Relaxed structures from a DFT study of these cases:
- the reaction Zr(NMe2)3* + F* + HNMe2(g) → Zr(NMe2)4* + HF(g) at a top Zr atom (originally bonded to already come out onto the surface, 6.4 Å from its site, and has 6 F) on fluorinated monoclinic ZrO2(-111), with 18.0 F per nm²
- the reaction Zr(NMe2)4* → Zr vacancy + Zr(NMe2)4(g) at a top Zr atom (originally bonded to already come out onto the surface, 6.4 Å from its site, and has 6 F) on fluorinated monoclinic ZrO2(-111), with 18.0 F per nm²
- the reaction Zr* + 4 F* → Zr vacancy + ZrF4(g) at a top Zr atom (originally bonded to already come out onto the surface, 6.4 Å from its site, and has 6 F) on fluorinated monoclinic ZrO2(-111), with 18.0 F per nm²
- the reaction Zr* + 4 F* + 4 HNMe2(g) → Zr vacancy + Zr(NMe2)4(g) + 4 HF(g) at a top Zr atom (originally bonded to already come out onto the surface, 6.4 Å from its site, and has 6 F) on fluorinated monoclinic ZrO2(-111), with 18.0 F per nm²
- the reaction Zr(NMe2)3* + F* + Ga(NMe2)3(g) → Zr(NMe2)4* + GaF(NMe2)2(g) at a top Zr atom (originally bonded to already come out onto the surface, 6.4 Å from its site, and has 6 F) on fluorinated monoclinic ZrO2(-111), with 18.0 F per nm²
- the reaction Zr* + 4 F* + 4 Ga(NMe2)3(g) → Zr vacancy + Zr(NMe2)4(g) + 4 GaF(NMe2)2(g) at a top Zr atom (originally bonded to already come out onto the surface, 6.4 Å from its site, and has 6 F) on fluorinated monoclinic ZrO2(-111), with 18.0 F per nm²
- a top Zr atom (originally bonded to already come out onto the surface, 6.4 Å from its site, and has 6 F) carrying 3 NMe2 (the surface has 3 F fewer) on fluorinated monoclinic ZrO2(-111), with 18.0 F per nm²
- a top Zr atom (originally bonded to already come out onto the surface, 6.4 Å from its site, and has 6 F) carrying 4 NMe2 (the surface has 4 F fewer) on fluorinated monoclinic ZrO2(-111), with 18.0 F per nm²

They can include metastable forms and reference structures, such as a clean host or a free molecule. Learned potentials proposed many of the starting structures, and made any amorphous part.

A slab (C8F44H24N4O48Zr36), relaxed in r2SCAN+rVV10 with the first 48 atoms held:
164
Lattice="11.9703 0 0 -4.9808 11.1149 0 0 0 30" pbc="T T F"
F 9.416 1.998 6.005
F 3.769 5.708 6.004
F -1.879 9.416 6
F 6.556 1.361 6.582
F 0.907 5.067 6.582
F 7.224 8.771 6.582
F 2.499 2.951 6.812
F 8.819 6.657 6.812
F 3.168 10.36 6.813
F -0.054 2.424 6.918
F 6.268 6.127 6.92
F 0.618 9.832 6.919
F 1.662 0.015 7.116
F 7.983 3.722 7.116
F 2.332 7.427 7.116
F 10.669 0.321 7.457
F 5.018 4.027 7.457
F -0.633 7.733 7.457
Zr 9.733 2.516 7.792
Zr 4.082 6.221 7.793
Zr -1.568 9.925 7.79
O 4.276 0.652 7.855
O -1.375 4.358 7.854
O 4.945 8.062 7.856
Zr 6.382 0.217 8.083
Zr 0.73 3.923 8.081
Zr 7.05 7.628 8.082
Zr 3.832 2.529 8.253
Zr -1.818 6.235 8.253
Zr 4.502 9.94 8.254
F 8.421 0.907 8.529
F 2.77 4.612 8.528
F -2.88 8.319 8.529
Zr 0.496 0.382 8.725
Zr 6.815 4.087 8.724
Zr 1.165 7.793 8.724
F 1.828 2.098 8.913
F 8.149 5.802 8.914
F 2.499 9.507 8.915
O 5.924 2.207 8.965
O 0.273 5.912 8.964
O 6.593 9.617 8.966
O -0.662 2.122 9.224
O 5.658 5.827 9.225
O 0.008 9.533 9.225
O 8.57 3.279 9.473
O 2.92 6.984 9.473
O -2.73 10.69 9.473
O 3.832 2.976 10.202
O -1.808 6.617 10.206
O 4.527 10.388 10.177
O 6.593 0.243 10.491
O 0.985 3.91 10.506
O 7.363 7.654 10.523
O 0.247 0.278 10.809
O 6.535 4.01 10.844
O 0.886 7.71 10.835
Zr 5.519 2.046 11.144
Zr -0.061 5.696 11.124
Zr 6.213 9.42 11.112
O 4.935 7.864 11.209
Zr -0.321 2.291 11.335
O 4.213 0.469 11.398
Zr 6.051 6.068 11.364
Zr 0.382 9.763 11.351
O 9.671 1.734 11.508
O -1.341 4.106 11.512
Zr 2.969 7.259 11.538
Zr -2.707 10.969 11.534
Zr 8.589 3.559 11.563
O 4.104 5.445 11.616
O -1.607 9.166 11.597
Zr 8.378 0.176 11.686
Zr -2.875 7.544 11.742
Zr 2.759 3.889 11.774
O 2.455 9.347 11.999
O 1.752 1.962 12.111
O 8.128 5.612 12.067
O 7.269 1.977 12.321
O 1.703 5.682 12.298
O -4.001 9.407 12.408
O -1.133 6.646 12.634
O 5.154 10.345 12.619
O 4.407 2.916 12.709
O -0.394 1.465 13.385
O 6.151 6.48 13.406
O 0.525 10.105 13.401
O 3.503 7.686 13.556
O 8.728 3.689 13.652
O 8.125 0.1 13.826
O -3.193 7.363 13.912
O -2.489 11.1 13.863
O 2.33 3.712 14.008
F 0.928 7.572 13.988
F 6.275 3.95 14.055
Zr 2.321 9.299 14.154
Zr 1.367 1.807 14.257
F 0.056 5.068 14.304
Zr 7.827 5.454 14.258
Zr 10.358 0.035 14.433
F 5.602 1.495 14.535
Zr 7.825 2.109 14.633
Zr -1.098 6.938 14.582
F 6.384 8.913 14.563
Zr -3.439 9.306 14.606
Zr 4.354 3.464 14.67
O -1.406 8.91 14.834
O 4.013 5.427 14.917
Zr 1.911 5.715 14.969
Zr 4.961 7.273 15.018
Zr -0.617 10.869 15.044
O 9.572 1.545 15.305
F 4.175 9.522 15.33
F -4.614 11.061 15.31
F 3.331 1.745 15.4
F -2.374 5.627 15.467
F 6.715 6.215 15.789
F 2.657 7.514 15.796
F 1.226 10.007 15.789
F 0.634 2.504 15.875
F 7.791 3.856 15.945
F 0.238 6.643 16.128
F -3.72 8.736 16.415
F 7.095 1.546 16.463
F 5.201 3.399 16.494
F 2.042 4.725 16.575
F 5.03 7.623 16.897
N -1.325 10.635 16.953
H -0.221 8.829 17.174
H 2.459 1.247 17.324
H 8.396 6.545 17.73
C -0.951 9.436 17.702
C 2.781 0.326 17.8
H 9.194 4.958 17.763
H -1.837 8.826 17.915
Zr 6.892 3.139 18.079
H -3.088 10.857 18.07
H 7.777 0.216 18.216
H 9.532 0.451 18.172
C 8.568 5.646 18.336
H 4.049 4.107 18.488
H 3.304 0.589 18.724
C 8.617 0.667 18.746
N 7.319 5.022 18.728
H -0.503 9.731 18.658
N 8.431 2.094 18.934
H 6.288 6.842 18.994
H 3.216 2.726 19.207
H 9.144 5.95 19.224
H 10.478 2.499 19.286
N 5.337 2.651 19.325
C 4.086 3.389 19.31
C 6.533 5.925 19.545
H 8.717 0.155 19.714
C 9.495 2.63 19.763
H 5.6 5.456 19.856
H 9.343 3.691 19.952
H 3.948 3.949 20.247
H 4.565 1.047 20.475
H 6.334 1.201 20.468
C 5.401 1.764 20.469
H 7.086 6.213 20.451
H 9.534 2.115 20.734
H 5.341 2.324 21.414

A slab (C8F44H24N4O48Zr36), relaxed in r2SCAN+rVV10 with the first 48 atoms held:
164
Lattice="11.9703 0 0 -4.9808 11.1149 0 0 0 30" pbc="T T F"
F 9.416 1.998 6.005
F 3.769 5.708 6.004
F -1.879 9.416 6
F 6.556 1.361 6.582
F 0.907 5.067 6.582
F 7.224 8.771 6.582
F 2.499 2.951 6.812
F 8.819 6.657 6.812
F 3.168 10.36 6.813
F -0.054 2.424 6.918
F 6.268 6.127 6.92
F 0.618 9.832 6.919
F 1.662 0.015 7.116
F 7.983 3.722 7.116
F 2.332 7.427 7.116
F 10.669 0.321 7.457
F 5.018 4.027 7.457
F -0.633 7.733 7.457
Zr 9.733 2.516 7.792
Zr 4.082 6.221 7.793
Zr -1.568 9.925 7.79
O 4.276 0.652 7.855
O -1.375 4.358 7.854
O 4.945 8.062 7.856
Zr 6.382 0.217 8.083
Zr 0.73 3.923 8.081
Zr 7.05 7.628 8.082
Zr 3.832 2.529 8.253
Zr -1.818 6.235 8.253
Zr 4.502 9.94 8.254
F 8.421 0.907 8.529
F 2.77 4.612 8.528
F -2.88 8.319 8.529
Zr 0.496 0.382 8.725
Zr 6.815 4.087 8.724
Zr 1.165 7.793 8.724
F 1.828 2.098 8.913
F 8.149 5.802 8.914
F 2.499 9.507 8.915
O 5.924 2.207 8.965
O 0.273 5.912 8.964
O 6.593 9.617 8.966
O -0.662 2.122 9.224
O 5.658 5.827 9.225
O 0.008 9.533 9.225
O 8.57 3.279 9.473
O 2.92 6.984 9.473
O -2.73 10.69 9.473
O 3.832 2.945 10.225
O -1.791 6.624 10.191
O 4.508 10.379 10.201
O 6.621 0.23 10.523
O 0.991 3.905 10.549
O 7.325 7.676 10.497
O 0.243 0.292 10.808
O 6.541 3.999 10.838
O 0.897 7.706 10.842
Zr -0.06 5.683 11.137
Zr 5.516 2.045 11.169
Zr 6.18 9.461 11.167
Zr 6.035 6.077 11.298
O 4.922 7.874 11.308
Zr 0.408 9.772 11.344
O 4.228 0.472 11.411
Zr -0.307 2.289 11.365
O 9.66 1.747 11.504
Zr 8.596 3.556 11.534
O -1.362 4.113 11.512
O 4.075 5.433 11.52
Zr 2.956 7.226 11.536
Zr -2.703 10.981 11.523
O -1.578 9.176 11.589
Zr -2.864 7.576 11.673
Zr 8.432 0.15 11.767
Zr 2.805 3.862 11.837
O 8.109 5.662 11.977
O 1.803 1.931 12.103
O 2.484 9.319 12.067
O 7.272 1.945 12.346
O 1.692 5.653 12.345
O -3.988 9.414 12.352
O -1.162 6.633 12.622
O 5.183 10.392 12.707
O 4.539 2.984 12.8
O -0.382 1.55 13.376
O 6.017 6.282 13.368
O 0.533 10.154 13.396
O 8.531 3.776 13.626
O 3.329 7.443 13.604
O -3.212 7.378 13.818
O -2.484 11.064 13.845
F 0.828 7.617 13.917
O 8.09 0.092 13.971
O 2.328 3.689 14.009
Zr 7.763 5.558 14.108
Zr 2.279 9.22 14.182
Zr 1.359 1.809 14.257
F 0.016 5.08 14.293
Zr 7.71 2.106 14.53
F 6.453 8.683 14.507
Zr -3.491 9.287 14.541
Zr -1.156 6.908 14.585
Zr 10.251 0.186 14.675
F 5.584 1.442 14.709
F 6.396 3.889 14.777
Zr 1.913 5.797 14.821
O -1.448 8.907 14.841
Zr 4.308 3.437 14.885
O 9.563 1.911 15.049
O 4 5.4 15.009
Zr 4.941 7.218 15.013
Zr -0.643 10.811 14.985
F 4.235 9.316 15.066
F -4.626 11.004 15.166
F 3.241 1.666 15.409
F -2.494 5.606 15.409
F 6.776 6.29 15.741
F 2.543 7.609 15.805
F 1.171 9.956 15.783
F 0.543 2.385 15.898
F 0.206 6.711 16.063
F 1.919 4.776 16.426
F -3.613 8.718 16.364
F 7.417 1.859 16.496
F 4.786 3.233 16.722
F -1.113 10.717 16.829
F 4.931 7.46 16.906
H 2.951 10.708 16.942
N 5.05 11.103 16.951
H 6.367 9.451 17.28
H 3.943 9.312 17.402
H -0.596 4.167 17.543
C 3.858 10.398 17.46
H -4.858 11.051 17.485
H -1.524 5.66 17.617
H 8.149 5.661 17.586
C 6.204 10.472 17.632
N 9.3 3.913 17.874
H 7.212 4.226 18.033
C -1.434 4.655 18.043
Zr 9.129 1.88 18.175
C 8.156 4.754 18.201
H 6.321 0.185 18.296
H 0.109 2.252 18.331
H 3.714 10.609 18.539
H 6.016 10.422 18.707
H 5.397 1.558 18.9
C 6.237 0.886 19.126
H -1.175 4.79 19.104
H 8.173 5.092 19.248
N 7.463 1.63 19.321
C -0.04 1.94 19.369
H 0.618 1.078 19.548
N 10.542 1.606 19.632
H 5.973 0.311 20.024
H 0.31 2.759 20.012
H 6.528 3.249 20.32
C 7.356 2.539 20.449
H 8.277 3.115 20.578
C 10.385 1.071 20.968
H 11.001 0.169 21.109
H 9.346 0.804 21.156
H 7.181 1.989 21.385
H 10.703 1.795 21.733

A slab (C8F44H24N4O48Zr36), relaxed in r2SCAN+rVV10 with the first 48 atoms held:
164
Lattice="11.9703 0 0 -4.9808 11.1149 0 0 0 30" pbc="T T F"
F 9.416 1.998 6.005
F 3.769 5.708 6.004
F -1.879 9.416 6
F 6.556 1.361 6.582
F 0.907 5.067 6.582
F 7.224 8.771 6.582
F 2.499 2.951 6.812
F 8.819 6.657 6.812
F 3.168 10.36 6.813
F -0.054 2.424 6.918
F 6.268 6.127 6.92
F 0.618 9.832 6.919
F 1.662 0.015 7.116
F 7.983 3.722 7.116
F 2.332 7.427 7.116
F 10.669 0.321 7.457
F 5.018 4.027 7.457
F -0.633 7.733 7.457
Zr 9.733 2.516 7.792
Zr 4.082 6.221 7.793
Zr -1.568 9.925 7.79
O 4.276 0.652 7.855
O -1.375 4.358 7.854
O 4.945 8.062 7.856
Zr 6.382 0.217 8.083
Zr 0.73 3.923 8.081
Zr 7.05 7.628 8.082
Zr 3.832 2.529 8.253
Zr -1.818 6.235 8.253
Zr 4.502 9.94 8.254
F 8.421 0.907 8.529
F 2.77 4.612 8.528
F -2.88 8.319 8.529
Zr 0.496 0.382 8.725
Zr 6.815 4.087 8.724
Zr 1.165 7.793 8.724
F 1.828 2.098 8.913
F 8.149 5.802 8.914
F 2.499 9.507 8.915
O 5.924 2.207 8.965
O 0.273 5.912 8.964
O 6.593 9.617 8.966
O -0.662 2.122 9.224
O 5.658 5.827 9.225
O 0.008 9.533 9.225
O 8.57 3.279 9.473
O 2.92 6.984 9.473
O -2.73 10.69 9.473
O 3.851 2.965 10.186
O -1.811 6.669 10.213
O 4.534 10.393 10.201
O 6.665 0.228 10.538
O 1.007 3.946 10.525
O 7.349 7.628 10.597
O 0.232 0.305 10.822
O 6.554 4.008 10.828
O 0.905 7.716 10.838
Zr 5.562 2.014 11.135
Zr -0.126 5.75 11.154
Zr 6.22 9.44 11.169
O 4.238 0.455 11.292
Zr -0.266 2.362 11.277
O -1.399 4.156 11.299
O 4.924 7.86 11.274
Zr 0.398 9.776 11.345
Zr 6.062 6.061 11.416
Zr 8.608 3.56 11.487
Zr 2.988 7.267 11.497
Zr -2.684 10.979 11.54
O 9.769 1.755 11.611
O 4.085 5.437 11.638
O -1.58 9.157 11.612
Zr 8.487 0.16 11.788
Zr 2.796 3.833 11.756
Zr -2.851 7.556 11.831
O 2.507 9.312 12.043
O 1.733 1.906 12.095
O 8.123 5.57 12.139
O 7.368 1.973 12.309
O 1.675 5.7 12.349
O -3.973 9.427 12.369
O 4.428 2.841 12.63
O -1.146 6.589 12.719
O 5.189 10.308 12.714
F -0.23 2.761 13.373
O 0.499 10.111 13.37
O 6.1 6.508 13.456
F 8.945 3.686 13.616
O 3.285 7.433 13.661
O 2.621 0.071 13.815
O 2.462 3.766 13.921
O 8.119 0.05 13.953
O 6.449 3.896 13.974
O -3.252 7.459 13.977
F 0.803 7.625 14.139
Zr 2.186 9.286 14.132
Zr 1.414 1.832 14.297
Zr 7.743 5.443 14.288
Zr 2.134 5.783 14.447
O 0.192 0.203 14.464
O 5.659 1.462 14.612
Zr 7.557 2.113 14.577
Zr 4.603 3.371 14.619
Zr -3.517 9.508 14.561
F 6.3 8.868 14.708
F 0.212 5.301 14.814
Zr -1.204 7.069 14.782
Zr 5.235 10.896 14.801
F 9.718 1.737 14.891
O -1.514 9.053 14.933
O 4.095 5.328 15.08
Zr -0.583 10.986 15.129
Zr 4.931 7.181 15.155
F 3.962 9.196 15.334
F 3.295 1.847 15.38
F -2.441 5.558 15.387
F 1.189 9.92 15.807
F 7.939 3.753 15.881
F 6.76 6.257 15.87
F 0.841 2.582 15.962
F 2.449 7.066 15.976
F 7.569 1.373 16.445
F -3.841 9.413 16.439
F 5.431 3.264 16.494
F -0.504 7.026 16.573
F 5.429 10.828 16.69
F 4.956 7.509 17.021
N -1.172 11.015 17.09
H -0.465 9.02 17.309
H 3.2 1.895 17.533
H 9.89 2.955 17.538
H -1.573 4.65 17.509
C -1.035 9.77 17.846
C 3.239 0.908 17.981
H 5.543 5.323 18
Zr 7.171 2.986 18.126
C 9.952 3.871 18.141
H -2.023 9.353 18.071
H 6.14 0.39 18.297
H 2.224 0.616 18.277
N 8.647 4.258 18.65
H 3.975 4.731 18.572
H 2.582 10.51 18.618
H 9.069 6.314 18.85
H -0.522 9.962 18.795
H 3.843 0.979 18.893
C 5.025 4.894 18.863
C 6.941 0.206 19.026
H -1.318 3.663 18.962
N 7.707 1.41 19.27
N 5.669 3.676 19.311
C 8.694 5.465 19.44
H 5.035 5.665 19.645
H 7.699 5.715 19.808
H 9.482 0.447 19.88
H 1.485 10.953 19.947
C 8.767 1.205 20.23
H 9.363 5.35 20.305
H 9.303 2.138 20.401
H 4.016 2.965 20.419
C 5.091 3.172 20.534
H 5.591 2.251 20.835
H 8.367 0.859 21.194
H 5.19 3.9 21.352

A slab (C8F44H24N4O48Zr36), relaxed in r2SCAN+rVV10 with the first 48 atoms held:
164
Lattice="11.9703 0 0 -4.9808 11.1149 0 0 0 30" pbc="T T F"
F 9.416 1.998 6.005
F 3.769 5.708 6.004
F -1.879 9.416 6
F 6.556 1.361 6.582
F 0.907 5.067 6.582
F 7.224 8.771 6.582
F 2.499 2.951 6.812
F 8.819 6.657 6.812
F 3.168 10.36 6.813
F -0.054 2.424 6.918
F 6.268 6.127 6.92
F 0.618 9.832 6.919
F 1.662 0.015 7.116
F 7.983 3.722 7.116
F 2.332 7.427 7.116
F 10.669 0.321 7.457
F 5.018 4.027 7.457
F -0.633 7.733 7.457
Zr 9.733 2.516 7.792
Zr 4.082 6.221 7.793
Zr -1.568 9.925 7.79
O 4.276 0.652 7.855
O -1.375 4.358 7.854
O 4.945 8.062 7.856
Zr 6.382 0.217 8.083
Zr 0.73 3.923 8.081
Zr 7.05 7.628 8.082
Zr 3.832 2.529 8.253
Zr -1.818 6.235 8.253
Zr 4.502 9.94 8.254
F 8.421 0.907 8.529
F 2.77 4.612 8.528
F -2.88 8.319 8.529
Zr 0.496 0.382 8.725
Zr 6.815 4.087 8.724
Zr 1.165 7.793 8.724
F 1.828 2.098 8.913
F 8.149 5.802 8.914
F 2.499 9.507 8.915
O 5.924 2.207 8.965
O 0.273 5.912 8.964
O 6.593 9.617 8.966
O -0.662 2.122 9.224
O 5.658 5.827 9.225
O 0.008 9.533 9.225
O 8.57 3.279 9.473
O 2.92 6.984 9.473
O -2.73 10.69 9.473
O 3.851 2.966 10.185
O -1.812 6.669 10.212
O 4.534 10.393 10.201
O 6.665 0.228 10.537
O 1.006 3.946 10.523
O 7.348 7.628 10.597
O 0.232 0.305 10.823
O 6.554 4.008 10.828
O 0.906 7.717 10.838
Zr 5.564 2.013 11.133
Zr -0.126 5.75 11.153
Zr 6.22 9.44 11.169
O 4.238 0.455 11.292
Zr -0.267 2.362 11.276
O -1.4 4.156 11.299
O 4.924 7.86 11.274
Zr 0.398 9.776 11.346
Zr 6.062 6.061 11.417
Zr 8.608 3.559 11.487
Zr 2.988 7.268 11.497
Zr -2.684 10.979 11.54
O 9.768 1.754 11.611
O 4.086 5.437 11.638
O -1.58 9.157 11.612
Zr 8.486 0.16 11.789
Zr 2.794 3.834 11.753
Zr -2.852 7.557 11.83
O 2.508 9.312 12.044
O 1.733 1.907 12.094
O 8.124 5.57 12.14
O 7.367 1.972 12.309
O 1.674 5.7 12.347
O -3.973 9.428 12.369
O 4.428 2.841 12.628
O -1.146 6.59 12.718
O 5.189 10.308 12.715
F -0.232 2.758 13.373
O 0.501 10.113 13.37
O 6.101 6.507 13.456
F 8.945 3.681 13.616
O 3.286 7.433 13.661
O 2.62 0.073 13.816
O 2.462 3.766 13.918
O 8.119 0.051 13.958
O 6.45 3.895 13.974
O -3.251 7.46 13.977
F 0.802 7.626 14.135
Zr 2.188 9.286 14.133
Zr 1.414 1.833 14.297
Zr 7.745 5.441 14.289
Zr 2.134 5.784 14.446
O 0.192 0.203 14.467
O 5.657 1.465 14.613
Zr 7.557 2.115 14.585
Zr 4.6 3.371 14.611
Zr -3.516 9.509 14.561
F 6.301 8.868 14.709
F 0.212 5.303 14.812
Zr -1.202 7.071 14.779
Zr 5.235 10.896 14.804
F 9.715 1.736 14.907
O -1.512 9.055 14.932
O 4.094 5.327 15.079
Zr -0.581 10.988 15.131
Zr 4.933 7.18 15.153
F 3.963 9.193 15.335
F 3.295 1.85 15.381
F -2.435 5.554 15.378
F 1.19 9.919 15.808
F 7.941 3.759 15.881
F 6.761 6.258 15.87
F 0.84 2.584 15.96
F 2.441 7.064 15.976
F -3.836 9.412 16.44
F 7.55 1.39 16.457
F 5.429 3.274 16.492
F -0.509 7.027 16.574
F 5.431 10.817 16.692
F 4.95 7.494 17.023
N -1.159 11.021 17.093
H -0.482 9.015 17.307
H 3.264 1.915 17.544
H 9.85 3.119 17.641
H -1.709 4.838 17.586
C -1.029 9.777 17.852
C 3.262 0.922 17.982
H 5.259 5.249 18.009
Zr 7.108 3.009 18.132
H -2.02 9.379 18.097
C 9.836 4.052 18.221
H 6.21 0.347 18.314
H 2.232 0.658 18.253
H 3.762 4.518 18.615
N 8.492 4.375 18.67
H 2.704 10.553 18.65
H 8.776 6.46 18.808
H -0.495 9.965 18.79
H 3.849 0.966 18.907
C 4.802 4.772 18.88
C 7.015 0.215 19.047
H -1.457 3.905 19.074
N 7.713 1.462 19.284
N 5.556 3.61 19.307
C 8.439 5.609 19.418
H 4.761 5.534 19.669
H 7.42 5.807 19.749
H 9.529 0.595 19.915
H 1.578 10.943 19.97
C 8.775 1.321 20.252
H 9.088 5.568 20.305
H 9.265 2.28 20.418
H 3.994 2.813 20.487
C 5.059 3.083 20.558
H 5.625 2.198 20.847
H 8.387 0.965 21.217
H 5.145 3.825 21.366

A slab (C8F44H24N4O48Zr36), relaxed in r2SCAN+rVV10 with the first 48 atoms held:
164
Lattice="11.9703 0 0 -4.9808 11.1149 0 0 0 30" pbc="T T F"
F 9.416 1.998 6.005
F 3.769 5.708 6.004
F -1.879 9.416 6
F 6.556 1.361 6.582
F 0.907 5.067 6.582
F 7.224 8.771 6.582
F 2.499 2.951 6.812
F 8.819 6.657 6.812
F 3.168 10.36 6.813
F -0.054 2.424 6.918
F 6.268 6.127 6.92
F 0.618 9.832 6.919
F 1.662 0.015 7.116
F 7.983 3.722 7.116
F 2.332 7.427 7.116
F 10.669 0.321 7.457
F 5.018 4.027 7.457
F -0.633 7.733 7.457
Zr 9.733 2.516 7.792
Zr 4.082 6.221 7.793
Zr -1.568 9.925 7.79
O 4.276 0.652 7.855
O -1.375 4.358 7.854
O 4.945 8.062 7.856
Zr 6.382 0.217 8.083
Zr 0.73 3.923 8.081
Zr 7.05 7.628 8.082
Zr 3.832 2.529 8.253
Zr -1.818 6.235 8.253
Zr 4.502 9.94 8.254
F 8.421 0.907 8.529
F 2.77 4.612 8.528
F -2.88 8.319 8.529
Zr 0.496 0.382 8.725
Zr 6.815 4.087 8.724
Zr 1.165 7.793 8.724
F 1.828 2.098 8.913
F 8.149 5.802 8.914
F 2.499 9.507 8.915
O 5.924 2.207 8.965
O 0.273 5.912 8.964
O 6.593 9.617 8.966
O -0.662 2.122 9.224
O 5.658 5.827 9.225
O 0.008 9.533 9.225
O 8.57 3.279 9.473
O 2.92 6.984 9.473
O -2.73 10.69 9.473
O 3.831 2.938 10.215
O -1.804 6.656 10.203
O 4.526 10.398 10.196
O 7.338 7.632 10.55
O 6.663 0.236 10.565
O 1.011 3.935 10.555
O 0.236 0.318 10.818
O 6.558 4.006 10.824
O 0.896 7.697 10.846
Zr 6.206 9.439 11.146
Zr 5.526 2.05 11.186
Zr -0.095 5.731 11.165
O 4.244 0.454 11.344
Zr -0.257 2.367 11.278
O -1.406 4.158 11.323
Zr 6.039 6.073 11.345
O 4.914 7.868 11.263
Zr 0.412 9.774 11.347
Zr 8.617 3.543 11.482
Zr 2.968 7.242 11.52
Zr -2.682 10.973 11.521
O 9.752 1.753 11.599
O 4.079 5.442 11.559
O -1.573 9.157 11.595
Zr 8.462 0.148 11.789
Zr -2.845 7.563 11.774
Zr 2.86 3.834 11.861
O 1.759 1.886 12.124
O 8.089 5.574 12.102
O 2.485 9.297 12.05
O -3.975 9.419 12.322
O 7.349 1.999 12.364
O 1.685 5.662 12.397
O 4.541 2.941 12.72
O -1.185 6.604 12.689
O 5.18 10.3 12.694
F -0.208 2.772 13.353
O 6.028 6.432 13.412
O 0.503 10.095 13.393
O 3.298 7.423 13.632
F 8.84 3.737 13.674
O 2.639 0.024 13.792
O 8.088 0.002 13.93
O -3.288 7.458 13.925
O 2.441 3.717 14.002
F 0.777 7.579 14.117
Zr 7.671 5.528 14.194
Zr 2.208 9.198 14.176
O 0.198 0.2 14.346
Zr 1.44 1.813 14.256
Zr -3.54 9.49 14.507
Zr 7.551 2.019 14.594
F 0.034 5.247 14.577
Zr 2.053 5.738 14.594
F 9.762 1.756 14.665
O 6.589 3.864 14.679
Zr -1.254 7.002 14.744
F 6.321 8.856 14.681
Zr 5.247 10.92 14.743
O 5.623 1.449 14.804
O -1.545 8.995 14.906
Zr 4.561 3.355 15.035
Zr -0.58 10.89 15.044
O 4.087 5.367 15.062
Zr 4.892 7.203 15.161
F 4.02 9.25 15.32
F 9.382 5.567 15.436
F 3.171 1.693 15.48
F 6.786 6.408 15.822
F 1.192 9.885 15.804
F 0.629 2.542 15.937
F 2.53 7.354 15.868
F 7.884 1.36 16.367
F 1.757 4.85 16.417
F -3.771 9.668 16.392
F -0.39 6.972 16.472
F 5.546 10.931 16.625
H 8.916 3.721 16.81
F -0.98 10.812 16.907
F 4.926 7.523 17.033
N 4.788 3.413 17.061
H 10.116 2.459 17.159
H 5.651 1.478 17.281
H 3.95 5.323 17.46
C 9.591 3.32 17.587
C 5.412 2.363 17.861
Zr 0.495 3.792 17.919
C 4.54 4.552 17.941
H 1.805 0.494 17.963
H 2.529 2.108 17.992
H 9.154 5.937 18.013
N -1.457 4.324 18.06
H 1.213 6.666 18.139
H 6.345 2.732 18.306
H 5.487 4.994 18.279
H 8.949 2.934 18.392
C 1.887 1.412 18.559
H 4.751 2.061 18.682
C -2.117 5.439 18.701
N 0.593 2.005 18.831
H 3.988 4.222 18.829
H 11.498 0.193 18.976
H -1.386 6.177 19.029
C 1.603 6.356 19.109
H 2.675 6.601 19.134
N 1.37 4.942 19.353
C -0.303 1.12 19.538
H 2.433 1.169 19.482
H 9.273 5.108 19.573
H 10.705 1.607 19.697
H 1.109 6.97 19.875
H 0.109 0.849 20.52
C 1.839 4.556 20.667
H 1.691 3.488 20.827
H 2.907 4.787 20.798
H 1.298 5.1 21.454
